Relaxed surfaces of Li3PS4 (Pna21)

Miller indices refer to the conventional cell with roughly a = 12.9 Å, b = 6.2 Å, c = 8.1 Å. A slab's termination, or an adsorbate's site, needn't be the most stable one. Unless it was free, the lattice is the bulk crystal's, which may come from another functional.

A (100) slab (12 Li, 4 P and 16 S atoms), relaxed in r2SCAN:
32
Lattice="6.1987 0 0 0 8.0785 0 0 0 24.9826" pbc="T T F"
S 4.978 4.468 7.225
S 4.687 7.856 7.207
Li 2.754 3.747 7.348
Li 2.346 0.144 7.394
S 2.077 5.952 7.927
P 4.128 6.101 8.072
S 1.39 2.089 8.45
Li 0.321 4.479 9.166
Li 5.716 0.408 9.332
S 4.795 6.159 10.051
P 2.095 2.043 10.411
S 4.124 2.011 10.598
S 1.288 0.347 11.201
S 1.429 3.784 11.256
Li 3.834 4.334 11.381
Li 3.634 7.789 11.456
Li 0.535 3.749 13.527
Li 0.735 0.295 13.601
S 4.529 7.824 13.726
S 4.387 4.387 13.782
S 1.025 6.05 14.384
P 5.195 6.082 14.572
S 1.696 2.12 14.931
Li 2.616 4.447 15.651
Li 3.421 0.44 15.817
S 4.489 6.128 16.533
P 1.029 2.062 16.911
S 5.177 1.913 17.056
Li 5.445 4.183 17.588
Li 5.853 7.786 17.634
S 1.879 0.429 17.758
S 1.588 3.816 17.776

A (010) slab (24 Li, 8 P and 32 S atoms), relaxed in r2SCAN:
64
Lattice="8.0785 0 0 0 12.991 0 0 0 28.7849" pbc="T T F"
Li 8.018 6.05 7.886
Li 4.397 6.109 7.874
S 0.445 8.345 7.993
S 3.848 8.391 8.004
S 2.177 5.505 8.321
S 6.181 4.83 8.714
P 2.157 7.551 8.738
Li 7.962 8.531 10.335
Li 4.378 8.683 10.363
Li 0.495 12.974 10.582
P 6.172 5.201 10.71
Li 2.177 5.274 10.743
S 2.145 7.742 10.804
S 6.332 0.749 11.146
S 4.418 11.025 11.135
S 7.841 10.838 11.151
S 6.153 7.188 11.322
S 7.888 4.437 11.546
S 4.498 4.397 11.578
S 2.077 1.337 11.795
P 6.141 11.798 11.827
Li 4.438 1.997 12.002
Li 7.838 2.195 12.368
Li 7.836 6.319 13.127
Li 4.506 6.321 13.163
Li 0.369 10.731 13.47
Li 3.911 10.68 13.45
P 2.142 1.075 13.825
S 6.174 11.62 13.897
S 0.466 8.409 14.138
S 2.143 5.608 14.308
S 3.899 8.394 14.335
S 3.899 1.899 14.45
S 2.143 12.103 14.477
S 0.466 1.914 14.647
S 6.174 5.124 14.888
P 2.142 7.57 14.96
Li 0.369 4.236 15.315
Li 3.911 4.184 15.335
Li 4.506 12.816 15.621
Li 7.836 12.815 15.658
Li 7.838 8.69 16.417
Li 4.438 8.493 16.782
P 6.141 5.302 16.957
S 2.077 7.833 16.99
S 4.498 10.892 17.207
S 7.888 10.933 17.239
S 6.153 0.693 17.463
S 7.841 4.343 17.634
S 4.418 4.53 17.65
S 6.332 7.244 17.639
S 2.145 1.247 17.981
Li 2.177 11.77 18.042
P 6.172 11.697 18.075
Li 0.495 6.478 18.203
Li 7.962 2.035 18.45
Li 4.378 2.188 18.422
P 2.157 1.056 20.047
S 6.181 11.325 20.071
S 2.177 12.001 20.464
S 0.445 1.85 20.792
S 3.848 1.895 20.781
Li 8.018 12.545 20.898
Li 4.397 12.605 20.911

A (210) slab (36 Li, 12 P and 48 S atoms), relaxed in r2SCAN with the first 32 atoms held:
96
Lattice="8.0785 0 0 0 17.9572 0 0 0 27.1828" pbc="T T F"
S 1.995 11.1 11.514
Li 4.457 0.089 11.568
Li 0.265 15.208 11.559
Li 3.759 15.023 11.657
S 2.097 16.822 11.826
S 6.034 15.992 11.899
S 2.097 7.662 12.016
Li 4.304 11.476 12.282
Li 7.798 11.387 12.472
P 2.041 9.559 12.849
S 4.386 4.932 13.195
S 7.82 4.788 13.26
Li 4.457 7.461 13.251
S 7.82 13.651 13.382
S 4.386 13.593 13.529
P 6.081 14.732 13.501
S 0.346 0.924 13.654
P 2.041 17.742 13.682
S 3.781 0.866 13.801
Li 0.418 7.056 13.931
S 3.781 9.729 13.922
S 0.346 9.584 13.988
P 6.081 4.958 14.334
Li 3.759 3.13 14.711
Li 0.265 3.041 14.901
S 6.136 6.855 15.167
S 1.995 16.482 15.284
S 6.136 15.652 15.357
Li 7.798 17.451 15.525
Li 0.418 14.427 15.615
Li 4.304 17.266 15.624
S 6.034 3.416 15.668
S 2.053 15.237 6.971
S 6.077 2.205 7.278
S 2.041 2.946 7.473
Li 4.27 3.702 7.462
Li 7.887 3.7 7.476
S 2.028 11.89 7.601
Li 0.008 15.718 7.984
Li 4.08 15.725 8.016
P 2.032 13.731 8.377
S 4.417 9.132 8.664
S 7.786 9.051 8.774
Li 2.078 1.05 9.019
P 6.09 1.062 8.958
S 4.402 17.861 9.044
S 7.794 17.872 8.991
P 2.045 4.068 9.217
S 0.34 5.186 9.244
Li 3.9 11.423 9.154
S 3.768 5.162 9.254
Li 0.274 11.346 9.305
S 0.308 13.948 9.504
S 3.762 13.939 9.514
P 6.071 9.23 9.829
Li 3.794 7.48 10.222
Li 0.215 7.437 10.44
S 6.094 11.138 10.698
S 6.104 2.032 10.793
S 2.042 2.771 10.812
Li 4.318 3.687 11.14
Li 7.859 3.714 11.125
S 6.017 7.704 11.225
Li 7.848 0.235 11.426
Li 3.809 14.281 15.757
S 1.978 6.813 15.958
Li 0.278 10.83 16.043
Li 3.82 10.802 16.058
S 6.082 11.746 16.371
S 2.064 12.485 16.39
S 2.055 3.379 16.485
Li 4.255 7.08 16.742
Li 7.834 7.037 16.961
P 2.032 5.287 17.354
S 4.347 0.568 17.678
S 7.802 0.578 17.669
Li 4.314 3.171 17.878
S 4.379 9.331 17.939
S 7.807 9.355 17.929
Li 7.939 3.094 18.028
P 6.084 10.449 17.966
S 0.363 14.613 18.139
P 2.05 13.455 18.224
Li 6.118 13.467 18.163
S 3.755 14.602 18.192
S 3.747 5.466 18.409
S 0.378 5.385 18.518
P 6.071 0.786 18.806
Li 0.04 16.749 19.167
Li 4.048 16.756 19.199
S 6.067 2.627 19.582
Li 0.231 10.815 19.721
Li 3.848 10.816 19.707
S 6.08 11.571 19.709
S 2.038 12.312 19.905
S 6.092 17.237 20.212

A (201) slab (36 Li, 12 P and 48 S atoms), relaxed in r2SCAN with the first 32 atoms held:
96
Lattice="6.1987 0 0 0 20.732 0 0 0 28.3195" pbc="T T F"
Li 3.485 6.566 12.092
Li 5.813 16.932 12.092
Li 2.538 0.246 12.392
Li 0.561 10.612 12.392
S 1.681 8.429 12.456
S 1.418 18.795 12.456
S 4.88 0.574 12.985
S 4.419 10.94 12.985
Li 5.638 4.69 13.311
Li 3.66 15.056 13.311
S 1.78 5.34 13.503
S 1.319 15.706 13.503
P 0.974 7.165 13.939
P 2.126 17.531 13.939
S 5.143 7.008 14.061
S 4.155 17.374 14.061
S 2.044 1.476 14.495
Li 2.713 9.824 14.486
S 1.056 11.842 14.495
Li 0.386 20.19 14.486
P 4.073 1.39 14.674
P 5.225 11.756 14.674
S 4.733 3.287 15.091
S 4.565 13.653 15.091
Li 2.339 3.778 15.317
Li 0.76 14.144 15.317
S 1.633 7.98 15.702
S 1.466 18.346 15.702
Li 5.439 8.305 16.132
Li 3.859 18.671 16.132
S 4.78 0.213 16.227
S 4.518 10.579 16.227
S 1.48 1.998 7.105
S 1.619 12.364 7.105
Li 3.5 0.733 7.363
Li 5.798 11.099 7.363
Li 0.36 4.074 7.497
Li 2.739 14.44 7.497
S 4.294 4.663 7.874
S 5.004 15.029 7.874
S 1.135 9.375 8.322
S 1.965 19.741 8.322
Li 3.379 8.544 8.46
Li 5.919 18.91 8.46
P 1.032 0.807 8.716
P 2.067 11.173 8.716
S 5.229 0.452 8.97
S 4.069 10.818 8.97
S 1.01 5.539 9.263
S 2.089 15.905 9.263
Li 2.686 3.701 9.61
P 5.179 5.396 9.556
Li 0.413 14.067 9.61
P 4.119 15.762 9.556
S 4.554 7.292 10.033
S 4.744 17.658 10.033
Li 0.703 7.826 10.344
Li 2.396 18.192 10.344
S 1.709 1.651 10.444
S 1.39 12.017 10.444
Li 5.526 1.913 11.127
S 4.587 4.202 11.123
Li 3.772 12.279 11.127
S 4.711 14.568 11.123
Li 5.809 2.662 17.249
Li 3.489 13.028 17.249
S 1.454 4.427 17.44
S 1.645 14.793 17.44
Li 2.621 6.573 17.607
Li 0.479 16.939 17.607
S 4.957 6.993 18.092
S 4.341 17.359 18.092
S 1.391 1.295 18.357
S 1.709 11.661 18.357
Li 3.735 0.643 18.478
Li 5.563 11.009 18.478
P 2.125 3.128 18.924
P 0.974 13.494 18.924
S 4.162 3.013 19.092
S 5.136 13.379 19.092
S 2.107 7.803 19.608
S 0.993 18.169 19.608
Li 0.386 5.872 19.748
Li 2.714 16.238 19.748
P 4.16 7.763 19.85
P 5.138 18.129 19.85
Li 2.379 10.136 20.133
Li 0.72 20.502 20.133
S 4.731 9.68 20.257
S 4.567 20.046 20.257
S 1.393 3.79 20.687
S 1.706 14.156 20.687
Li 3.675 4.526 20.943
Li 5.624 14.892 20.943
S 4.806 6.562 21.348
S 4.492 16.928 21.348
